Relaxed surfaces of TcGe6Cu49 (Pmm2)

Miller indices refer to the conventional cell with roughly a = 18.0 Å, b = 4.2 Å, c = 8.8 Å. A slab's termination, or an adsorbate's site, needn't be the most stable one. Unless it was free, the lattice is the bulk crystal's, which may come from another functional.

A (001) slab (49 Cu, 6 Ge and 1 Tc atoms), relaxed in RPBE with the first 28 atoms held:
56
Lattice="4.2732 0 0 0 18.4158 0 0 0 22.0649" pbc="T T F"
Ge 0 2.573 6.023
Ge 0 15.843 6.023
Cu 0 5.224 6.144
Cu 0 7.852 6.144
Cu 0 10.564 6.144
Cu 0 13.192 6.144
Tc 0 0 6.15
Ge 2.137 9.208 6.574
Cu 2.137 1.305 6.809
Cu 2.137 3.925 6.781
Cu 2.137 6.567 6.764
Cu 2.137 11.848 6.764
Cu 2.137 14.491 6.781
Cu 2.137 17.111 6.809
Cu 0 3.969 8.315
Cu 0 6.57 8.306
Cu 0 9.208 8.306
Cu 0 11.846 8.306
Cu 0 14.447 8.315
Cu 0 1.312 8.378
Cu 0 17.104 8.378
Cu 2.137 0 9.078
Cu 2.137 2.674 9.097
Cu 2.137 5.269 9.055
Cu 2.137 7.889 9.056
Cu 2.137 10.526 9.056
Cu 2.137 13.147 9.055
Cu 2.137 15.741 9.097
Cu 0 5.279 10.547
Cu 0 7.901 10.549
Cu 0 10.515 10.549
Cu 0 13.137 10.547
Cu 0 0 10.592
Cu 0 2.645 10.586
Cu 0 15.771 10.586
Cu 2.137 6.579 11.245
Cu 2.137 11.837 11.245
Cu 2.137 1.313 11.26
Cu 2.137 3.97 11.285
Cu 2.137 9.208 11.281
Cu 2.137 14.446 11.285
Cu 2.137 17.103 11.26
Cu 0 6.562 12.839
Cu 0 9.208 12.821
Cu 0 11.854 12.839
Cu 0 1.31 12.855
Cu 0 3.969 12.854
Cu 0 14.447 12.854
Cu 0 17.106 12.855
Cu 2.137 2.632 13.438
Cu 2.137 7.903 13.425
Cu 2.137 10.513 13.425
Cu 2.137 15.784 13.438
Ge 2.137 0 13.548
Ge 2.137 5.268 13.547
Ge 2.137 13.148 13.547

A (001) slab with H added as an adsorbate (98 Cu, 12 Ge, 1 H and 2 Tc atoms), relaxed in RPBE with the first 56 atoms held:
113
Lattice="8.5463 0 0 0 18.4158 0 0 0 22.0649" pbc="T T F"
Ge 2.137 0 6.001
Ge 6.41 0 6.001
Ge 2.137 5.27 5.991
Ge 6.41 5.27 5.991
Ge 2.137 13.145 5.991
Ge 6.41 13.145 5.991
Cu 2.137 2.63 6.092
Cu 6.41 2.63 6.092
Cu 2.137 7.909 6.105
Cu 6.41 7.909 6.105
Cu 2.137 10.507 6.105
Cu 6.41 10.507 6.105
Cu 2.137 15.786 6.092
Cu 6.41 15.786 6.092
Cu 0 1.309 6.724
Cu 4.273 1.309 6.724
Cu 0 3.969 6.703
Cu 4.273 3.969 6.703
Cu 0 6.562 6.712
Cu 4.273 6.562 6.712
Cu 0 9.208 6.734
Cu 4.273 9.208 6.734
Cu 0 11.854 6.712
Cu 4.273 11.854 6.712
Cu 0 14.447 6.703
Cu 4.273 14.447 6.703
Cu 0 17.106 6.724
Cu 4.273 17.106 6.724
Cu 2.137 3.967 8.24
Cu 6.41 3.967 8.24
Cu 2.137 14.449 8.24
Cu 6.41 14.449 8.24
Cu 2.137 1.331 8.273
Cu 6.41 1.331 8.273
Cu 2.137 6.605 8.281
Cu 6.41 6.605 8.281
Cu 2.137 9.208 8.266
Cu 6.41 9.208 8.266
Cu 2.137 11.811 8.281
Cu 6.41 11.811 8.281
Cu 2.137 17.085 8.273
Cu 6.41 17.085 8.273
Cu 0 0 9.016
Cu 4.273 0 9.016
Cu 0 2.667 8.998
Cu 4.273 2.667 8.998
Cu 0 5.281 9.017
Cu 4.273 5.281 9.017
Cu 0 7.901 9.012
Cu 4.273 7.901 9.012
Cu 0 10.515 9.012
Cu 4.273 10.515 9.012
Cu 0 13.135 9.017
Cu 4.273 13.135 9.017
Cu 0 15.749 8.998
Cu 4.273 15.749 8.998
Cu 2.131 0 10.505
Cu 6.407 0 10.495
Cu 2.133 2.644 10.482
Cu 6.404 2.652 10.478
Cu 2.134 5.264 10.505
Cu 6.407 5.266 10.506
Cu 2.135 7.918 10.519
Cu 6.409 7.919 10.52
Cu 2.135 10.498 10.519
Cu 6.409 10.497 10.52
Cu 2.134 13.152 10.505
Cu 6.407 13.15 10.506
Cu 2.133 15.772 10.482
Cu 6.404 15.764 10.478
Cu 4.276 1.32 11.185
Cu 8.529 1.333 11.179
Cu 4.267 3.925 11.213
Cu 8.545 3.929 11.215
Cu -0.001 6.557 11.224
Cu 4.272 6.558 11.222
Cu 0 9.208 11.218
Cu 4.271 9.208 11.216
Cu -0.001 11.858 11.224
Cu 4.272 11.858 11.222
Cu 4.267 14.49 11.213
Cu 8.545 14.487 11.215
Cu 4.276 17.096 11.185
Cu 8.529 17.083 11.179
Cu 2.14 1.318 12.771
Cu 6.413 1.294 12.766
Cu 2.139 3.921 12.781
Cu 6.413 3.906 12.777
Cu 2.138 6.566 12.782
Cu 6.413 6.565 12.781
Cu 2.138 11.85 12.782
Cu 6.413 11.85 12.781
Cu 2.139 14.495 12.781
Cu 6.413 14.51 12.777
Cu 2.14 17.098 12.771
Cu 6.413 17.121 12.766
Ge 2.136 9.208 13
Ge 6.412 9.208 12.997
Tc 4.26 0 13.404
Cu 4.28 5.215 13.383
Cu 8.545 5.207 13.385
Cu 0.002 7.843 13.388
Cu 4.275 7.845 13.385
Cu 0.002 10.573 13.388
Cu 4.275 10.571 13.385
Cu 4.28 13.201 13.383
Cu 8.545 13.209 13.385
Tc 0.011 0 13.462
Ge 0.006 2.571 13.546
Ge 4.28 2.586 13.53
Ge 0.006 15.845 13.546
Ge 4.28 15.83 13.53
H 7.726 0 14.895

A (001) slab with H added as an adsorbate (98 Cu, 12 Ge, 1 H and 2 Tc atoms), relaxed in RPBE with the first 56 atoms held:
113
Lattice="8.5463 0 0 0 18.4158 0 0 0 22.0649" pbc="T T F"
Ge 2.137 0 6.001
Ge 6.41 0 6.001
Ge 2.137 5.27 5.991
Ge 6.41 5.27 5.991
Ge 2.137 13.145 5.991
Ge 6.41 13.145 5.991
Cu 2.137 2.63 6.092
Cu 6.41 2.63 6.092
Cu 2.137 7.909 6.105
Cu 6.41 7.909 6.105
Cu 2.137 10.507 6.105
Cu 6.41 10.507 6.105
Cu 2.137 15.786 6.092
Cu 6.41 15.786 6.092
Cu 0 1.309 6.724
Cu 4.273 1.309 6.724
Cu 0 3.969 6.703
Cu 4.273 3.969 6.703
Cu 0 6.562 6.712
Cu 4.273 6.562 6.712
Cu 0 9.208 6.734
Cu 4.273 9.208 6.734
Cu 0 11.854 6.712
Cu 4.273 11.854 6.712
Cu 0 14.447 6.703
Cu 4.273 14.447 6.703
Cu 0 17.106 6.724
Cu 4.273 17.106 6.724
Cu 2.137 3.967 8.24
Cu 6.41 3.967 8.24
Cu 2.137 14.449 8.24
Cu 6.41 14.449 8.24
Cu 2.137 1.331 8.273
Cu 6.41 1.331 8.273
Cu 2.137 6.605 8.281
Cu 6.41 6.605 8.281
Cu 2.137 9.208 8.266
Cu 6.41 9.208 8.266
Cu 2.137 11.811 8.281
Cu 6.41 11.811 8.281
Cu 2.137 17.085 8.273
Cu 6.41 17.085 8.273
Cu 0 0 9.016
Cu 4.273 0 9.016
Cu 0 2.667 8.998
Cu 4.273 2.667 8.998
Cu 0 5.281 9.017
Cu 4.273 5.281 9.017
Cu 0 7.901 9.012
Cu 4.273 7.901 9.012
Cu 0 10.515 9.012
Cu 4.273 10.515 9.012
Cu 0 13.135 9.017
Cu 4.273 13.135 9.017
Cu 0 15.749 8.998
Cu 4.273 15.749 8.998
Cu 2.137 0 10.523
Cu 6.41 0 10.506
Cu 6.41 2.638 10.487
Cu 2.137 2.66 10.47
Cu 2.137 5.282 10.496
Cu 6.41 5.266 10.504
Cu 2.137 7.923 10.517
Cu 6.41 7.922 10.517
Cu 2.137 10.492 10.517
Cu 6.41 10.494 10.517
Cu 2.137 13.134 10.496
Cu 6.41 13.15 10.504
Cu 2.137 15.756 10.47
Cu 6.41 15.777 10.487
Cu 4.282 1.317 11.193
Cu 8.538 1.317 11.193
Cu 4.274 3.931 11.204
Cu 8.545 3.931 11.204
Cu 4.275 6.561 11.222
Cu 8.545 6.561 11.222
Cu 0.001 9.208 11.216
Cu 4.272 9.208 11.216
Cu 4.275 11.855 11.222
Cu 8.545 11.855 11.222
Cu 4.274 14.485 11.204
Cu 8.545 14.485 11.204
Cu 4.282 17.098 11.193
Cu 8.538 17.098 11.193
Cu 2.137 1.464 12.731
Cu 2.137 16.952 12.731
Cu 6.41 1.261 12.841
Cu 6.41 3.904 12.772
Cu 2.137 3.99 12.763
Cu 2.137 6.589 12.782
Cu 6.41 6.574 12.775
Cu 2.137 11.826 12.782
Cu 6.41 11.841 12.775
Cu 2.137 14.426 12.763
Cu 6.41 14.512 12.772
Cu 6.41 17.155 12.841
Ge 2.137 9.208 13.008
Ge 6.41 9.208 13.001
Tc 0.101 0 13.424
Tc 4.172 0 13.424
Cu 4.287 5.229 13.379
Cu 8.533 5.229 13.379
Cu 4.277 7.85 13.39
Cu 8.543 7.85 13.39
Cu 4.277 10.566 13.39
Cu 8.543 10.566 13.39
Cu 4.287 13.187 13.379
Cu 8.533 13.187 13.379
Ge 4.3 2.602 13.518
Ge 8.52 2.602 13.518
Ge 4.3 15.814 13.518
Ge 8.52 15.814 13.518
H 2.137 0 13.856

A (001) slab with OH added as an adsorbate (98 Cu, 12 Ge, 1 H, 1 O and 2 Tc atoms), relaxed in RPBE with the first 56 atoms held:
114
Lattice="8.5463 0 0 0 18.4158 0 0 0 22.0649" pbc="T T F"
Ge 2.137 0 6.001
Ge 6.41 0 6.001
Ge 2.137 5.27 5.991
Ge 6.41 5.27 5.991
Ge 2.137 13.145 5.991
Ge 6.41 13.145 5.991
Cu 2.137 2.63 6.092
Cu 6.41 2.63 6.092
Cu 2.137 7.909 6.105
Cu 6.41 7.909 6.105
Cu 2.137 10.507 6.105
Cu 6.41 10.507 6.105
Cu 2.137 15.786 6.092
Cu 6.41 15.786 6.092
Cu 0 1.309 6.724
Cu 4.273 1.309 6.724
Cu 0 3.969 6.703
Cu 4.273 3.969 6.703
Cu 0 6.562 6.712
Cu 4.273 6.562 6.712
Cu 0 9.208 6.734
Cu 4.273 9.208 6.734
Cu 0 11.854 6.712
Cu 4.273 11.854 6.712
Cu 0 14.447 6.703
Cu 4.273 14.447 6.703
Cu 0 17.106 6.724
Cu 4.273 17.106 6.724
Cu 2.137 3.967 8.24
Cu 6.41 3.967 8.24
Cu 2.137 14.449 8.24
Cu 6.41 14.449 8.24
Cu 2.137 1.331 8.273
Cu 6.41 1.331 8.273
Cu 2.137 6.605 8.281
Cu 6.41 6.605 8.281
Cu 2.137 9.208 8.266
Cu 6.41 9.208 8.266
Cu 2.137 11.811 8.281
Cu 6.41 11.811 8.281
Cu 2.137 17.085 8.273
Cu 6.41 17.085 8.273
Cu 0 0 9.016
Cu 4.273 0 9.016
Cu 0 2.667 8.998
Cu 4.273 2.667 8.998
Cu 0 5.281 9.017
Cu 4.273 5.281 9.017
Cu 0 7.901 9.012
Cu 4.273 7.901 9.012
Cu 0 10.515 9.012
Cu 4.273 10.515 9.012
Cu 0 13.135 9.017
Cu 4.273 13.135 9.017
Cu 0 15.749 8.998
Cu 4.273 15.749 8.998
Cu 2.138 0 10.488
Cu 6.409 0 10.488
Cu 2.137 2.637 10.479
Cu 6.409 2.637 10.479
Cu 2.134 5.263 10.501
Cu 6.412 5.263 10.501
Cu 2.137 7.92 10.52
Cu 6.409 7.92 10.52
Cu 2.137 10.496 10.52
Cu 6.409 10.496 10.52
Cu 2.135 13.152 10.501
Cu 6.412 13.152 10.501
Cu 2.139 15.777 10.479
Cu 6.407 15.777 10.479
Cu 0 1.292 11.218
Cu 4.273 1.31 11.211
Cu 0 3.916 11.202
Cu 4.273 3.924 11.203
Cu 0 6.561 11.215
Cu 4.273 6.557 11.218
Cu 0 9.207 11.214
Cu 4.273 9.207 11.213
Cu 0 11.852 11.214
Cu 4.273 11.859 11.219
Cu 0 14.494 11.204
Cu 4.273 14.49 11.203
Cu 0 17.112 11.202
Cu 4.273 17.104 11.21
Cu 2.104 1.281 12.78
Cu 6.442 1.281 12.78
Cu 2.145 3.912 12.764
Cu 6.401 3.912 12.764
Cu 2.137 6.566 12.78
Cu 6.409 6.566 12.78
Cu 2.137 11.851 12.779
Cu 6.409 11.851 12.779
Cu 2.144 14.508 12.764
Cu 6.403 14.508 12.764
Cu 2.098 17.136 12.772
Cu 6.448 17.136 12.772
Ge 2.138 9.208 13.009
Ge 6.409 9.208 13.009
Cu 0 5.218 13.36
Cu 4.273 5.213 13.373
Cu 0 7.847 13.383
Cu 4.273 7.845 13.382
Cu 0 10.567 13.383
Cu 4.273 10.571 13.381
Cu 0 13.195 13.358
Cu 4.273 13.204 13.372
Tc 4.273 -0.001 13.454
Ge 0 2.585 13.461
Ge 4.273 2.562 13.525
Ge 0 15.839 13.472
Ge 4.273 15.857 13.525
Tc 0 0.009 13.78
O 0 18.403 15.682
H 0 0.861 16.112

A (001) slab (98 Cu, 12 Ge and 2 Tc atoms), relaxed in RPBE with the first 56 atoms held:
112
Lattice="8.5463 0 0 0 18.4158 0 0 0 22.0649" pbc="T T F"
Ge 2.137 0 6.001
Ge 6.41 0 6.001
Ge 2.137 5.27 5.991
Ge 6.41 5.27 5.991
Ge 2.137 13.145 5.991
Ge 6.41 13.145 5.991
Cu 2.137 2.63 6.092
Cu 6.41 2.63 6.092
Cu 2.137 7.909 6.105
Cu 6.41 7.909 6.105
Cu 2.137 10.507 6.105
Cu 6.41 10.507 6.105
Cu 2.137 15.786 6.092
Cu 6.41 15.786 6.092
Cu 0 1.309 6.724
Cu 4.273 1.309 6.724
Cu 0 3.969 6.703
Cu 4.273 3.969 6.703
Cu 0 6.562 6.712
Cu 4.273 6.562 6.712
Cu 0 9.208 6.734
Cu 4.273 9.208 6.734
Cu 0 11.854 6.712
Cu 4.273 11.854 6.712
Cu 0 14.447 6.703
Cu 4.273 14.447 6.703
Cu 0 17.106 6.724
Cu 4.273 17.106 6.724
Cu 2.137 3.967 8.24
Cu 6.41 3.967 8.24
Cu 2.137 14.449 8.24
Cu 6.41 14.449 8.24
Cu 2.137 1.331 8.273
Cu 6.41 1.331 8.273
Cu 2.137 6.605 8.281
Cu 6.41 6.605 8.281
Cu 2.137 9.208 8.266
Cu 6.41 9.208 8.266
Cu 2.137 11.811 8.281
Cu 6.41 11.811 8.281
Cu 2.137 17.085 8.273
Cu 6.41 17.085 8.273
Cu 0 0 9.016
Cu 4.273 0 9.016
Cu 0 2.667 8.998
Cu 4.273 2.667 8.998
Cu 0 5.281 9.017
Cu 4.273 5.281 9.017
Cu 0 7.901 9.012
Cu 4.273 7.901 9.012
Cu 0 10.515 9.012
Cu 4.273 10.515 9.012
Cu 0 13.135 9.017
Cu 4.273 13.135 9.017
Cu 0 15.749 8.998
Cu 4.273 15.749 8.998
Cu 2.137 0 10.497
Cu 6.41 0 10.497
Cu 2.136 2.644 10.479
Cu 6.41 2.644 10.479
Cu 2.136 5.262 10.506
Cu 6.41 5.262 10.506
Cu 2.137 7.918 10.519
Cu 6.41 7.918 10.519
Cu 2.137 10.498 10.519
Cu 6.41 10.498 10.519
Cu 2.136 13.154 10.506
Cu 6.41 13.154 10.506
Cu 2.136 15.772 10.479
Cu 6.41 15.772 10.479
Cu 0 1.316 11.193
Cu 4.273 1.317 11.191
Cu 0 3.92 11.214
Cu 4.273 3.921 11.215
Cu 0 6.555 11.221
Cu 4.273 6.555 11.221
Cu 0 9.208 11.214
Cu 4.273 9.208 11.214
Cu 0 11.861 11.221
Cu 4.273 11.861 11.221
Cu 0 14.496 11.214
Cu 4.273 14.495 11.215
Cu 0 17.1 11.193
Cu 4.273 17.099 11.191
Cu 2.137 1.304 12.771
Cu 6.409 1.304 12.771
Cu 2.136 3.913 12.78
Cu 6.41 3.913 12.78
Cu 2.137 6.564 12.779
Cu 6.41 6.564 12.779
Cu 2.137 11.852 12.779
Cu 6.41 11.852 12.779
Cu 2.136 14.503 12.78
Cu 6.41 14.503 12.78
Cu 2.137 17.112 12.771
Cu 6.409 17.112 12.771
Ge 2.136 9.208 12.996
Ge 6.41 9.208 12.996
Tc 0 0 13.422
Tc 4.273 0 13.417
Cu 0 5.209 13.38
Cu 4.273 5.21 13.38
Cu 0 7.843 13.381
Cu 4.273 7.843 13.381
Cu 0 10.572 13.381
Cu 4.273 10.572 13.381
Cu 0 13.207 13.38
Cu 4.273 13.205 13.38
Ge 0 2.576 13.539
Ge 4.273 2.576 13.539
Ge 0 15.84 13.539
Ge 4.273 15.839 13.539
